Relaxed structures from a DFT study of atomic N adsorbed on Al-terminated γ-TiAl(110)

They can include metastable forms and reference structures, such as a clean host or a free molecule. Learned potentials proposed many of the starting structures, and made any amorphous part.

A slab (Al48NTi36), relaxed in rev-vdW-DF2 with the first 48 atoms held:
85
Lattice="12.1905 0 0 -4.0635 11.2331 0 0 0 22.5" pbc="T T F"
Al 0 1.404 6
Al 4.064 1.404 6
Al 8.127 1.404 6
Al 0 4.212 6
Al 4.064 4.212 6
Al 8.127 4.212 6
Al 0 7.021 6
Al 4.064 7.021 6
Al 8.127 7.021 6
Al 0 9.829 6
Al 4.064 9.829 6
Al 8.127 9.829 6
Ti 2.032 0 7.404
Ti 6.095 0 7.404
Ti 10.159 0 7.404
Ti 2.032 2.808 7.404
Ti 6.095 2.808 7.404
Ti 10.159 2.808 7.404
Ti -2.032 5.617 7.404
Ti 2.032 5.617 7.404
Ti 6.095 5.617 7.404
Ti -2.032 8.425 7.404
Ti 2.032 8.425 7.404
Ti 6.095 8.425 7.404
Al 0 1.404 8.808
Al 4.064 1.404 8.808
Al 8.127 1.404 8.808
Al 0 4.212 8.808
Al 4.064 4.212 8.808
Al 8.127 4.212 8.808
Al 0 7.021 8.808
Al 4.064 7.021 8.808
Al 8.127 7.021 8.808
Al 0 9.829 8.808
Al 4.064 9.829 8.808
Al 8.127 9.829 8.808
Ti 2.032 0 10.212
Ti 6.095 0 10.212
Ti 10.159 0 10.212
Ti 2.032 2.808 10.212
Ti 6.095 2.808 10.212
Ti 10.159 2.808 10.212
Ti -2.032 5.617 10.212
Ti 2.032 5.617 10.212
Ti 6.095 5.617 10.212
Ti -2.032 8.425 10.212
Ti 2.032 8.425 10.212
Ti 6.095 8.425 10.212
Al 0.008 1.416 11.623
Al 4.058 1.372 11.646
Al 8.123 1.427 11.63
Al 0.012 4.221 11.623
Al 4.052 4.204 11.623
Al 8.127 4.213 11.639
Al 4.056 7.01 11.623
Al 8.131 6.998 11.63
Al 0.006 7.054 11.646
Al 4.069 9.834 11.618
Al 8.122 9.824 11.617
Al 0 9.829 11.669
Ti 2.047 2.786 13.027
Ti 6.042 2.789 13.047
Ti -1.979 5.637 13.047
Ti 2.016 5.64 13.027
Ti 10.163 0.107 13.054
Ti 10.196 2.843 13.056
Ti 6.058 5.583 13.056
Ti 6.092 8.318 13.054
Ti -2.112 8.434 13.095
Ti 2.115 8.454 13.091
Ti -2.116 11.206 13.091
Ti 2.111 11.226 13.094
N 6.095 9.829 14.289
Al 4.047 1.355 14.355
Al 0.032 1.46 14.363
Al 8.112 1.481 14.353
Al 0.031 4.24 14.368
Al 4.032 4.186 14.368
Al 8.127 4.213 14.352
Al 8.142 6.945 14.353
Al 4.032 6.966 14.363
Al 0.016 7.072 14.355
Al 0 9.83 14.359
Al 4.146 9.837 14.466
Al 8.045 9.822 14.466

A slab (Al48NTi36), relaxed in rev-vdW-DF2 with the first 48 atoms held:
85
Lattice="12.1905 0 0 -4.0635 11.2331 0 0 0 22.5" pbc="T T F"
Al 0 1.404 6
Al 4.064 1.404 6
Al 8.127 1.404 6
Al 0 4.212 6
Al 4.064 4.212 6
Al 8.127 4.212 6
Al 0 7.021 6
Al 4.064 7.021 6
Al 8.127 7.021 6
Al 0 9.829 6
Al 4.064 9.829 6
Al 8.127 9.829 6
Ti 2.032 0 7.404
Ti 6.095 0 7.404
Ti 10.159 0 7.404
Ti 2.032 2.808 7.404
Ti 6.095 2.808 7.404
Ti 10.159 2.808 7.404
Ti -2.032 5.617 7.404
Ti 2.032 5.617 7.404
Ti 6.095 5.617 7.404
Ti -2.032 8.425 7.404
Ti 2.032 8.425 7.404
Ti 6.095 8.425 7.404
Al 0 1.404 8.808
Al 4.064 1.404 8.808
Al 8.127 1.404 8.808
Al 0 4.212 8.808
Al 4.064 4.212 8.808
Al 8.127 4.212 8.808
Al 0 7.021 8.808
Al 4.064 7.021 8.808
Al 8.127 7.021 8.808
Al 0 9.829 8.808
Al 4.064 9.829 8.808
Al 8.127 9.829 8.808
Ti 2.032 0 10.212
Ti 6.095 0 10.212
Ti 10.159 0 10.212
Ti 2.032 2.808 10.212
Ti 6.095 2.808 10.212
Ti 10.159 2.808 10.212
Ti -2.032 5.617 10.212
Ti 2.032 5.617 10.212
Ti 6.095 5.617 10.212
Ti -2.032 8.425 10.212
Ti 2.032 8.425 10.212
Ti 6.095 8.425 10.212
Al 0.004 1.393 11.615
Al 4.049 1.399 11.629
Al 8.136 1.413 11.637
Al -0.004 4.223 11.615
Al 4.054 4.204 11.637
Al 8.142 4.217 11.629
Al 4.061 6.97 11.616
Al 4.065 9.88 11.618
Al 8.099 7.045 11.656
Al 0.033 7.053 11.654
Al 0.028 9.804 11.656
Al 8.095 9.796 11.654
Ti 6.059 0.019 13.012
Ti 10.21 0.013 13.014
Ti 1.98 2.781 13.016
Ti 6.096 2.808 13.022
Ti 10.21 2.836 13.016
Ti 1.981 5.602 13.014
Ti 6.131 5.597 13.012
Ti -2.014 5.675 13.038
Ti -2.049 11.174 13.038
Ti -2.031 8.424 13.065
Ti 2.321 8.429 13.368
Ti 5.806 8.421 13.37
Al 4.04 1.367 14.349
Al 4.032 4.055 14.35
Al 8.15 4.25 14.35
Al 0.001 1.389 14.359
Al 8.159 1.562 14.35
Al -0.002 4.227 14.359
Al 0.036 7.049 14.379
Al 8.099 7.04 14.377
Al 0.028 9.809 14.376
Al 8.091 9.8 14.379
Al 4.059 6.602 14.472
N 4.064 8.425 14.453
Al 4.066 10.247 14.472
